Relaxed structures: Zn(0001) on ZrO2(110) (polar orthorhombic hafnia structure)

The metal film is strained to fit the substrate, and the learned potential PET-MAD placed it. DFT then relaxed the substrate's upper half and the film's two nearest planes, with the rest of the film rigid.

The substrate's slab alone (72 O and 36 Zr atoms), relaxed in r2SCAN+rVV10:
108
Lattice="-7.3076 0 0 0 -15.253 0 0 0 29.7708" pbc="T T F"
O -2.486 -14.046 5.5
O -6.895 -11.821 5.522
O -2.486 -8.962 5.5
O -6.895 -6.737 5.522
O -2.486 -3.877 5.5
O -6.895 -1.652 5.522
O -2.376 -11.414 5.686
O -2.376 -6.33 5.686
O -2.376 -1.245 5.686
Zr -4.077 -15.236 5.941
Zr -4.077 -10.152 5.941
Zr -4.077 -5.068 5.941
O -5.995 -14.407 6.035
Zr -0.707 -10.244 5.969
O -5.995 -9.323 6.035
Zr -0.707 -5.159 5.969
O -5.995 -4.239 6.035
Zr -0.707 -0.075 5.969
O -4.48 -11.974 6.818
O -4.48 -6.889 6.818
O -4.48 -1.805 6.818
Zr -6.332 -12.688 7.267
Zr -2.503 -12.719 7.251
Zr -6.332 -7.603 7.267
Zr -2.503 -7.635 7.251
Zr -2.503 -2.55 7.251
Zr -6.332 -2.519 7.267
O -0.806 -13.982 7.598
O -0.806 -8.898 7.598
O -0.806 -3.813 7.598
O -3.681 -14.511 7.717
O -0.748 -11.421 7.718
O -3.681 -9.427 7.717
O -0.748 -6.337 7.718
O -3.681 -4.343 7.717
O -0.748 -1.252 7.718
O -5.965 -13.99 9.092
O -3.103 -11.998 9.13
O -5.965 -8.905 9.092
O -3.103 -6.914 9.13
O -5.965 -3.821 9.092
O -3.103 -1.83 9.13
O -5.863 -11.44 9.201
O -5.863 -6.356 9.201
O -5.863 -1.271 9.201
Zr -0.378 -15.231 9.422
Zr -0.378 -10.147 9.422
Zr -0.378 -5.062 9.422
Zr -4.197 -10.186 9.591
Zr -4.197 -5.102 9.591
Zr -4.197 -0.018 9.591
O -2.206 -14.542 10.001
O -2.206 -9.458 10.001
O -2.206 -4.373 10.001
O -0.691 -12 10.467
O -0.691 -6.916 10.467
O -0.691 -1.832 10.467
Zr -6.017 -12.728 10.867
Zr -6.017 -7.644 10.867
Zr -6.017 -2.56 10.867
Zr -2.528 -12.687 11.035
Zr -2.528 -7.603 11.035
Zr -2.528 -2.519 11.035
O -7.113 -14.54 11.326
O -4.351 -13.982 11.256
O -7.113 -9.456 11.326
O -4.351 -8.897 11.256
O -7.113 -4.372 11.326
O -4.351 -3.813 11.256
O -4.25 -11.447 11.364
O -4.25 -6.362 11.364
O -4.25 -1.278 11.364
O -2.158 -13.961 12.739
O -6.529 -11.966 12.742
O -2.158 -8.876 12.739
O -6.529 -6.882 12.742
O -2.158 -3.792 12.739
O -6.529 -1.798 12.742
O -2.101 -11.438 12.859
O -2.101 -6.353 12.859
O -2.101 -1.269 12.859
Zr -3.882 -15.228 13.191
Zr -0.403 -10.176 13.206
Zr -3.882 -10.143 13.191
Zr -3.882 -5.059 13.191
Zr -0.403 -5.091 13.206
Zr -0.403 -0.007 13.206
O -5.734 -14.514 13.638
O -5.734 -9.429 13.638
O -5.734 -4.345 13.638
O -4.218 -11.861 14.424
O -4.218 -6.777 14.424
O -4.218 -1.693 14.424
Zr -2.199 -12.783 14.488
Zr -6.135 -12.693 14.518
Zr -2.199 -7.699 14.488
Zr -6.135 -7.609 14.518
Zr -2.199 -2.614 14.488
Zr -6.135 -2.525 14.518
O -0.53 -13.954 14.771
O -0.53 -8.87 14.771
O -0.53 -3.786 14.771
O -3.321 -14.359 14.935
O -3.321 -9.275 14.935
O -3.321 -4.191 14.935
O -0.42 -11.502 14.958
O -0.42 -6.418 14.958
O -0.42 -1.333 14.958

The strained film alone (68 Zn atoms), relaxed in r2SCAN+rVV10:
68
Lattice="-7.3076 0 0 0 -15.253 0 0 0 29.7708" pbc="T T F"
Zn -0.859 -14.833 17.395
Zn -5.588 -13.936 17.395
Zn -3.009 -13.039 17.395
Zn -0.43 -12.142 17.395
Zn -5.158 -11.244 17.395
Zn -2.579 -10.347 17.395
Zn 0 -9.45 17.395
Zn -4.728 -8.553 17.395
Zn -2.149 -7.655 17.395
Zn -6.877 -6.758 17.395
Zn -4.298 -5.861 17.395
Zn -1.719 -4.964 17.395
Zn -6.448 -4.066 17.395
Zn -3.868 -3.169 17.395
Zn -1.289 -2.272 17.395
Zn -6.018 -1.375 17.395
Zn -3.439 -0.477 17.395
Zn -6.579 -15.127 19.676
Zn -4 -14.23 19.676
Zn -1.421 -13.333 19.676
Zn -6.149 -12.436 19.676
Zn -3.57 -11.538 19.676
Zn -0.991 -10.641 19.676
Zn -5.719 -9.744 19.676
Zn -3.14 -8.847 19.676
Zn -0.561 -7.95 19.676
Zn -5.289 -7.052 19.676
Zn -2.71 -6.155 19.676
Zn -0.131 -5.258 19.676
Zn -4.859 -4.361 19.676
Zn -2.28 -3.463 19.676
Zn -7.009 -2.566 19.676
Zn -4.43 -1.669 19.676
Zn -1.85 -0.772 19.676
Zn -0.863 -14.839 21.904
Zn -5.591 -13.941 21.904
Zn -3.012 -13.044 21.904
Zn -0.433 -12.147 21.904
Zn -5.162 -11.25 21.904
Zn -2.582 -10.352 21.904
Zn -0.003 -9.455 21.904
Zn -4.732 -8.558 21.904
Zn -2.152 -7.661 21.904
Zn -6.881 -6.764 21.904
Zn -4.302 -5.866 21.904
Zn -1.723 -4.969 21.904
Zn -6.451 -4.072 21.904
Zn -3.872 -3.175 21.904
Zn -1.293 -2.277 21.904
Zn -6.021 -1.38 21.904
Zn -3.442 -0.483 21.904
Zn -6.594 -15.138 24.275
Zn -4.015 -14.24 24.275
Zn -1.436 -13.343 24.275
Zn -6.165 -12.446 24.275
Zn -3.585 -11.549 24.275
Zn -1.006 -10.652 24.275
Zn -5.735 -9.754 24.275
Zn -3.155 -8.857 24.275
Zn -0.576 -7.96 24.275
Zn -5.305 -7.063 24.275
Zn -2.726 -6.165 24.275
Zn -0.146 -5.268 24.275
Zn -4.875 -4.371 24.275
Zn -2.296 -3.474 24.275
Zn -7.024 -2.576 24.275
Zn -4.445 -1.679 24.275
Zn -1.866 -0.782 24.275
